Relaxed structures: amorphous Sb40Ge6Te54

A learned potential made each cell by melting and quenching, and DFT then relaxed it at 0 K.

A cell of the glass, with its volume free (6 Ge, 40 Sb and 54 Te atoms), relaxed in r2SCAN+rVV10:
100
Lattice="15.2054 0 0 0 15.2054 0 0 0 15.2054" pbc="T T T"
Sb 10.347 5.836 0.237
Sb 14.117 7.502 0.869
Sb 0.071 10.198 0.928
Sb 2.699 3.927 1.064
Sb 0.795 14.792 1.1
Sb 13.631 1.429 1.261
Te 2.617 8.93 1.283
Ge 8.037 2.924 1.703
Te 7.681 5.715 1.779
Te 4.098 12.919 1.802
Te 11.552 7.759 2.019
Sb 6.972 11.913 2.165
Te 10.687 3.19 2.306
Te 5.885 9.213 2.479
Ge 11.102 13.504 2.503
Te 4.045 1.613 2.556
Te 0.077 3.221 2.868
Te 8.721 14.638 3.057
Sb 3.018 10.824 3.414
Te 0.215 11.487 3.433
Sb 1.494 0.86 3.625
Te 9.59 10.708 3.588
Te 12.944 0.12 3.717
Te 4.305 5.706 4.005
Sb 9.153 6.422 4.125
Ge 7.844 8.777 4.181
Te 0.29 6.679 4.454
Ge 4.681 3.145 4.617
Sb 10.76 1.753 4.747
Te 7.329 3.045 4.85
Te 12.099 8.777 5.325
Sb 6.191 12.068 5.519
Sb 9.063 12.752 5.504
Te 6.09 14.993 5.546
Te 12.264 3.991 5.717
Te 12.809 12.794 5.797
Sb 7.112 5.566 6.072
Sb 2.452 6.061 6.131
Te 2.163 13.127 6.136
Te 6.647 9.131 6.419
Te 3.12 2.524 6.597
Sb 2.918 8.902 6.616
Sb 13.895 7.024 6.771
Te 14.725 0.921 7.257
Sb 4.015 14.931 7.412
Sb 12.554 10.52 7.507
Te 0.393 9.127 7.832
Sb 9.562 8.289 7.937
Te 10.603 0.813 8.112
Te 9.109 5.075 8.111
Te 9.804 11.242 8.085
Sb 12.763 14.218 8.245
Sb 12.882 2.931 8.28
Te 5.672 12.301 8.293
Te 0.181 4.565 8.579
Sb 0.906 12.67 8.655
Sb 7.809 14.238 8.721
Te 6.401 1.462 8.88
Te 4.989 5.638 8.957
Sb 4.205 8.356 9.22
Sb 1.414 0.199 9.482
Te 11.865 8.031 9.563
Te 7.801 8.687 10.12
Sb 7.484 5.898 10.337
Sb 3.059 11.668 10.478
Te 1.915 7.641 10.741
Te 14.23 5.743 10.857
Te 13.879 10.892 10.878
Te 11.553 4.733 10.974
Te 2.656 3.31 11.124
Te 4.063 14.273 11.054
Te 13.856 1.66 11.328
Sb 11.087 10.772 11.312
Te 7.299 2.433 11.374
Te 7.829 13.081 11.435
Te 11.301 13.721 11.379
Sb 3.65 5.848 12.209
Sb 0.431 14.85 12.187
Ge 13.637 13.057 12.332
Te 5.341 8.72 12.839
Sb 0.256 3.743 12.879
Sb 11.554 2.658 13.021
Te 1.746 11.379 12.998
Ge 5.572 13.055 12.956
Sb 8.558 0.444 13.059
Sb 4.426 1.804 13.084
Te 9.512 7.402 13.155
Te 13.639 8.521 13.483
Te 8.761 3.263 14.175
Sb 11.444 10.171 14.227
Te 1.619 6.062 14.269
Sb 4.183 10.97 14.398
Sb 1.839 1.717 14.592
Te 5.197 3.986 14.722
Te 13.038 4.421 14.656
Te 8.013 11.356 14.737
Te 6.291 14.963 14.708
Sb 7.423 8.533 14.772
Sb 13.159 12.432 14.919
Te 11.235 14.513 15.203

A cell of the glass, with its volume free (6 Ge, 40 Sb and 54 Te atoms), relaxed in r2SCAN+rVV10:
100
Lattice="15.1894 0 0 0 15.1894 0 0 0 15.1894" pbc="T T T"
Te 7.631 1.932 0.165
Te 10.386 4.639 0.166
Sb 1.776 8.911 0.322
Sb 6.245 7.906 0.445
Te 9.565 8.669 0.513
Sb 0.481 0.611 0.872
Sb 12.241 2.649 0.928
Ge 8.691 11.234 1.133
Sb 4.61 0.085 1.153
Sb 12.255 9.589 1.552
Te 11.187 12.354 1.926
Te 2.255 13.901 1.92
Te 13.133 6.622 2.002
Te 5.895 12.959 2.179
Te 2.782 5.755 2.32
Sb 5.617 5.76 2.435
Te 15.012 10.642 2.374
Sb 8.226 3.392 2.637
Sb 8.109 14.709 2.644
Te 4.249 9.405 2.797
Sb 2.447 3.059 3.115
Te 10.604 1.917 3.175
Sb 0.23 8.025 3.435
Te 13.616 14.663 3.432
Te 14.932 3.563 3.901
Te 6.563 1.463 4.04
Sb 9.84 7.319 4.061
Te 7.744 9.19 4.34
Te 11.568 9.541 4.487
Sb 3.153 11.462 4.487
Sb 5.481 7.577 4.691
Te 9.105 13.098 4.778
Ge 14.878 1.177 5.017
Ge 13.982 12.36 4.959
Sb 2.212 0.331 5.24
Te 3.737 3.746 5.561
Te 7.683 5.03 5.643
Ge 11.325 14.963 5.595
Sb 13.572 7.669 5.705
Te 2.019 9.132 5.671
Ge 5.241 14.442 6.072
Te 11.775 4.324 6.294
Te 1.057 13.225 6.414
Te 5.121 11.692 6.523
Ge 7.676 14.248 6.692
Sb 9.841 6.39 6.889
Te 9.201 1.197 7.048
Te 12.01 12.713 6.999
Sb 14.89 9.832 7.147
Te 13.563 1.233 7.299
Te 0.436 5.871 7.377
Sb 2.562 2.033 7.558
Sb 6.758 3.325 7.822
Sb 9.455 10.53 7.895
Te 7.475 8.516 8.297
Te 4.671 5.245 8.411
Te 4.762 0.485 8.453
Sb 13.24 4.686 8.678
Sb 2.716 11.279 8.707
Sb 14.313 13.866 8.8
Te 7.956 12.746 8.894
Te 3.391 8.5 9.016
Sb 0.598 7.952 9.317
Sb 10.269 14.906 9.423
Te 8.677 4.546 9.518
Te 12.154 7.263 9.529
Te 11.212 10.594 10.086
Te 0.873 0.411 10.321
Te 11.646 2.243 10.306
Te 0.384 11.399 10.614
Te 4.341 12.385 10.743
Sb 7.443 7.282 10.858
Te 1.723 4.72 11.116
Te 8.146 0.354 11.2
Sb 4.48 5.481 11.195
Te 12.425 13.64 11.236
Sb 10.318 6.819 11.692
Sb 9.301 2.829 11.869
Sb 5.835 3.028 11.971
Sb 1.826 13.416 12.018
Sb 3.925 9.721 12.21
Sb 3.717 1.054 12.31
Te 6.775 9.735 12.348
Sb 13.471 0.832 12.388
Sb 10.074 9.65 12.683
Te 13.746 4.214 13.389
Te 0.061 7.998 13.386
Te 12.681 10.389 13.587
Te 5.248 14.322 13.735
Sb 1.133 5.348 13.797
Te 8.727 12.504 13.896
Te 11.071 0.994 14.105
Te 7.544 5.935 14.06
Te 3.851 7.287 14.121
Te 14.695 13.933 14.24
Sb 11.477 12.99 14.301
Sb 12.4 6.49 14.423
Te 2.996 11.262 14.464
Te 2.415 2.229 14.55
Sb 5.682 3.87 14.7

A cell of the glass, with its volume free (6 Ge, 40 Sb and 54 Te atoms), relaxed in r2SCAN+rVV10:
100
Lattice="15.1682 0 0 0 15.1682 0 0 0 15.1682" pbc="T T T"
Sb 1.976 3.639 0.053
Sb 5.995 2.453 0.176
Sb 2.992 10.792 0.355
Sb 1.515 14.968 0.38
Te 7.371 14.327 0.638
Sb 6.785 6.732 0.702
Te 14.126 13.716 0.805
Te 0.258 9.763 0.913
Te 11.092 4.548 1.049
Te 9.215 8.487 1.125
Te 4.521 4.569 1.226
Te 0.906 5.934 1.33
Sb 13.78 3.065 2.135
Sb 7.474 10.536 2.073
Sb 9.353 12.807 2.192
Te 2.794 13.479 2.393
Te 1.323 1.99 2.514
Te 4.274 8.39 2.509
Sb 6.3 0.891 2.599
Sb 12.422 0.42 2.712
Te 8.68 2.442 2.767
Te 12.417 7.623 3.041
Sb 0.098 12.535 3.298
Te 12.049 11.784 3.581
Sb 6.2 6.922 4.087
Sb 0.196 8.008 4.102
Sb 10.982 5.598 4.391
Te 2.73 9.63 4.545
Te 5.626 12.077 4.492
Sb 7.966 13.818 4.577
Te 14.438 14.883 4.614
Te 8.143 8.822 4.805
Sb 5.68 3.359 4.869
Ge 11.468 9.405 4.98
Te 10.709 0.535 5.092
Te 3.357 4.916 5.279
Sb 13.118 3.85 5.448
Te 13.99 9.729 6.045
Te 7.891 4.632 6.076
Te 15.041 5.885 6.087
Te 1.637 12.253 6.086
Sb 11.937 13.343 6.108
Te 3.513 0.211 6.203
Sb 4.529 7.241 6.423
Te 9.238 12.23 6.548
Te 10.824 7.002 6.867
Sb 4.714 12.829 7.039
Ge 5.268 1.935 7.059
Te 0.098 1.849 7.56
Sb 8.053 8.681 7.635
Te 7.637 1.133 7.733
Te 11.835 3.859 7.982
Sb 13.351 7.791 8.027
Sb 6.662 6.129 8.135
Te 1.626 8.795 8.195
Te 5.547 9.979 8.265
Sb 2.202 4.682 8.62
Sb 0.311 12.995 8.552
Sb 7.119 13.66 8.58
Te 11.851 10.272 8.687
Sb 2.049 0.272 8.999
Te 11.273 15.094 8.956
Te 4.573 3.224 9.246
Sb 13.271 1.945 9.54
Ge 10.026 8.78 9.992
Sb 1.837 10.955 10.037
Sb 3.018 7.156 10.054
Te 9.1 4.768 10.344
Te 4.698 13.889 10.322
Te 8.757 11.211 10.766
Sb 11.547 13.051 10.925
Ge 1.424 3.916 11.05
Te 14.377 5.461 11.034
Sb 5.994 10.463 11.03
Te 14.779 9.721 11.314
Te 1.014 1.428 11.621
Te 6.927 7.835 11.738
Te 14.08 13.909 11.746
Te 7.919 1.392 11.932
Sb 6.801 4.041 11.863
Te 10.881 3.249 12.016
Ge 1.016 7.288 11.988
Te 11.513 8.082 12.289
Te 3.016 5.095 12.737
Sb 6.032 14.609 12.748
Sb 9.811 13.832 13.192
Sb 9.45 9.652 13.429
Te 2.185 12.625 13.424
Sb 12.588 5.018 13.647
Sb 14.584 11.738 13.601
Te 4.042 1.238 13.689
Te 3.301 8.59 13.697
Te 8.319 5.398 13.912
Ge 5.853 8.526 14.042
Te 11.459 0.597 14.351
Te 11.24 11.66 14.402
Te 14.229 2.739 14.453
Sb 14.855 7.439 14.477
Te 6.324 11.093 14.581
Sb 9.385 2.513 15.084
